Relaxed structures: Ti8Ru3Pd

One point defect at a time was put into Ti8Ru3Pd: Ti vacancy (site 3 of 4); Ti-on-Ru antisite (site 1 of 2); Ru vacancy (site 2 of 2). The perfect cell has 48 atoms. Its lattice was held, and the atoms relaxed.

A neutral Ti vacancy (site 3 of 4) in Ti8Ru3Pd (P4/mmm), 48-atom cell, relaxed in r2SCAN:
{"group": "I4mm", "cell": {"a": 6.153, "c": 38.886}, "sites": [["Pd", "8c", 0.2499, 0.2499, 0.9999], ["Ru", "2a", 0, 0, 0.1273], ["Ru", "2a", 0, 0, 0.3729], ["Ru", "2a", 0, 0, 0.6273], ["Ru", "2a", 0, 0, 0.872], ["Ru", "4b", 0, 0.5, 0.1273], ["Ru", "4b", 0, 0.5, 0.3716], ["Ru", "8c", 0.2489, 0.2489, 0.7503], ["Ti", "2a", 0, 0, 0.0426], ["Ti", "2a", 0, 0, 0.2143], ["Ti", "2a", 0, 0, 0.4576], ["Ti", "2a", 0, 0, 0.5426], ["Ti", "2a", 0, 0, 0.7123], ["Ti", "2a", 0, 0, 0.7895], ["Ti", "2a", 0, 0, 0.9571], ["Ti", "4b", 0, 0.5, 0.0426], ["Ti", "4b", 0, 0.5, 0.2119], ["Ti", "4b", 0, 0.5, 0.2862], ["Ti", "4b", 0, 0.5, 0.4573], ["Ti", "8c", 0.249, 0.249, 0.8344], ["Ti", "8c", 0.2497, 0.2497, 0.1657], ["Ti", "8c", 0.2499, 0.2499, 0.4123], ["Ti", "8c", 0.2499, 0.2499, 0.5879]]}

A neutral Ti vacancy (site 3 of 4) in Ti8Ru3Pd (P4/mmm), 48-atom cell, relaxed in PBEsol:
{"group": "I4mm", "cell": {"a": 6.107, "c": 38.472}, "sites": [["Pd", "8c", 0.25, 0.25, 0.9999], ["Ru", "2a", 0, 0, 0.1272], ["Ru", "2a", 0, 0, 0.3734], ["Ru", "2a", 0, 0, 0.6271], ["Ru", "2a", 0, 0, 0.8721], ["Ru", "4b", 0, 0.5, 0.1272], ["Ru", "4b", 0, 0.5, 0.3717], ["Ru", "8c", 0.2491, 0.2491, 0.7504], ["Ti", "2a", 0, 0, 0.0426], ["Ti", "2a", 0, 0, 0.214], ["Ti", "2a", 0, 0, 0.4575], ["Ti", "2a", 0, 0, 0.5425], ["Ti", "2a", 0, 0, 0.7121], ["Ti", "2a", 0, 0, 0.7898], ["Ti", "2a", 0, 0, 0.9572], ["Ti", "4b", 0, 0.5, 0.0426], ["Ti", "4b", 0, 0.5, 0.2118], ["Ti", "4b", 0, 0.5, 0.2868], ["Ti", "4b", 0, 0.5, 0.4572], ["Ti", "8c", 0.2492, 0.2492, 0.3339], ["Ti", "8c", 0.2496, 0.2496, 0.166], ["Ti", "8c", 0.2496, 0.2496, 0.9123], ["Ti", "8c", 0.2498, 0.2498, 0.5877]]}

A neutral Ti-on-Ru antisite (site 1 of 2) in Ti8Ru3Pd (P4/mmm), 48-atom cell, relaxed in r2SCAN:
{"group": "I4/mmm", "cell": {"a": 6.153, "c": 38.886}, "sites": [["Pd", "4d", 0, 0.5, 0.25], ["Pd", "4e", 0, 0, 0.2501], ["Ru", "2b", 0, 0, 0.5], ["Ru", "4c", 0, 0.5, 0], ["Ru", "16m", 0.2496, 0.2496, 0.1239], ["Ti", "2a", 0, 0, 0], ["Ti", "4e", 0, 0, 0.0843], ["Ti", "4e", 0, 0, 0.1628], ["Ti", "4e", 0, 0, 0.337], ["Ti", "4e", 0, 0, 0.4143], ["Ti", "8g", 0, 0.5, 0.0856], ["Ti", "8g", 0, 0.5, 0.163], ["Ti", "16m", 0.2437, 0.2437, 0.4609], ["Ti", "16m", 0.2498, 0.2498, 0.2078]]}

A neutral Ti-on-Ru antisite (site 1 of 2) in Ti8Ru3Pd (P4/mmm), 48-atom cell, relaxed in PBEsol:
{"group": "I4/mmm", "cell": {"a": 6.107, "c": 38.472}, "sites": [["Pd", "4d", 0, 0.5, 0.25], ["Pd", "4e", 0, 0, 0.2501], ["Ru", "2b", 0, 0, 0.5], ["Ru", "4c", 0, 0.5, 0], ["Ru", "16m", 0.2497, 0.2497, 0.124], ["Ti", "2a", 0, 0, 0], ["Ti", "4e", 0, 0, 0.0842], ["Ti", "4e", 0, 0, 0.1631], ["Ti", "4e", 0, 0, 0.3368], ["Ti", "4e", 0, 0, 0.4147], ["Ti", "8g", 0, 0.5, 0.0854], ["Ti", "8g", 0, 0.5, 0.1633], ["Ti", "16m", 0.2445, 0.2445, 0.4607], ["Ti", "16m", 0.2498, 0.2498, 0.2078]]}

A neutral Ru vacancy (site 2 of 2) in Ti8Ru3Pd (P4/mmm), 48-atom cell, relaxed in r2SCAN:
{"group": "I4mm", "cell": {"a": 6.153, "c": 38.886}, "sites": [["Pd", "8c", 0.249, 0.249, 0.0002], ["Ru", "2a", 0, 0, 0.1265], ["Ru", "2a", 0, 0, 0.6265], ["Ru", "2a", 0, 0, 0.8734], ["Ru", "4b", 0, 0.5, 0.1266], ["Ru", "4b", 0, 0.5, 0.3737], ["Ru", "8c", 0.2496, 0.2496, 0.7497], ["Ti", "2a", 0, 0, 0.0426], ["Ti", "2a", 0, 0, 0.2109], ["Ti", "2a", 0, 0, 0.2868], ["Ti", "2a", 0, 0, 0.4597], ["Ti", "2a", 0, 0, 0.5426], ["Ti", "2a", 0, 0, 0.7116], ["Ti", "2a", 0, 0, 0.789], ["Ti", "2a", 0, 0, 0.957], ["Ti", "4b", 0, 0.5, 0.0424], ["Ti", "4b", 0, 0.5, 0.2112], ["Ti", "4b", 0, 0.5, 0.2889], ["Ti", "4b", 0, 0.5, 0.4573], ["Ti", "8c", 0.2496, 0.2496, 0.3352], ["Ti", "8c", 0.2498, 0.2498, 0.4122], ["Ti", "8c", 0.2499, 0.2499, 0.6651], ["Ti", "8c", 0.2499, 0.2499, 0.0875]]}

A neutral Ru vacancy (site 2 of 2) in Ti8Ru3Pd (P4/mmm), 48-atom cell, relaxed in PBEsol:
{"group": "I4mm", "cell": {"a": 6.107, "c": 38.472}, "sites": [["Pd", "8c", 0.2486, 0.2486, 0.0003], ["Ru", "2a", 0, 0, 0.1264], ["Ru", "2a", 0, 0, 0.6264], ["Ru", "2a", 0, 0, 0.8735], ["Ru", "4b", 0, 0.5, 0.1264], ["Ru", "4b", 0, 0.5, 0.3737], ["Ru", "8c", 0.2494, 0.2494, 0.7498], ["Ti", "2a", 0, 0, 0.0427], ["Ti", "2a", 0, 0, 0.2107], ["Ti", "2a", 0, 0, 0.2871], ["Ti", "2a", 0, 0, 0.4597], ["Ti", "2a", 0, 0, 0.5426], ["Ti", "2a", 0, 0, 0.7113], ["Ti", "2a", 0, 0, 0.7892], ["Ti", "2a", 0, 0, 0.9568], ["Ti", "4b", 0, 0.5, 0.0425], ["Ti", "4b", 0, 0.5, 0.2109], ["Ti", "4b", 0, 0.5, 0.2891], ["Ti", "4b", 0, 0.5, 0.4573], ["Ti", "8c", 0.2486, 0.2486, 0.3351], ["Ti", "8c", 0.2487, 0.2487, 0.4123], ["Ti", "8c", 0.2499, 0.2499, 0.6653], ["Ti", "8c", 0.25, 0.25, 0.0873]]}
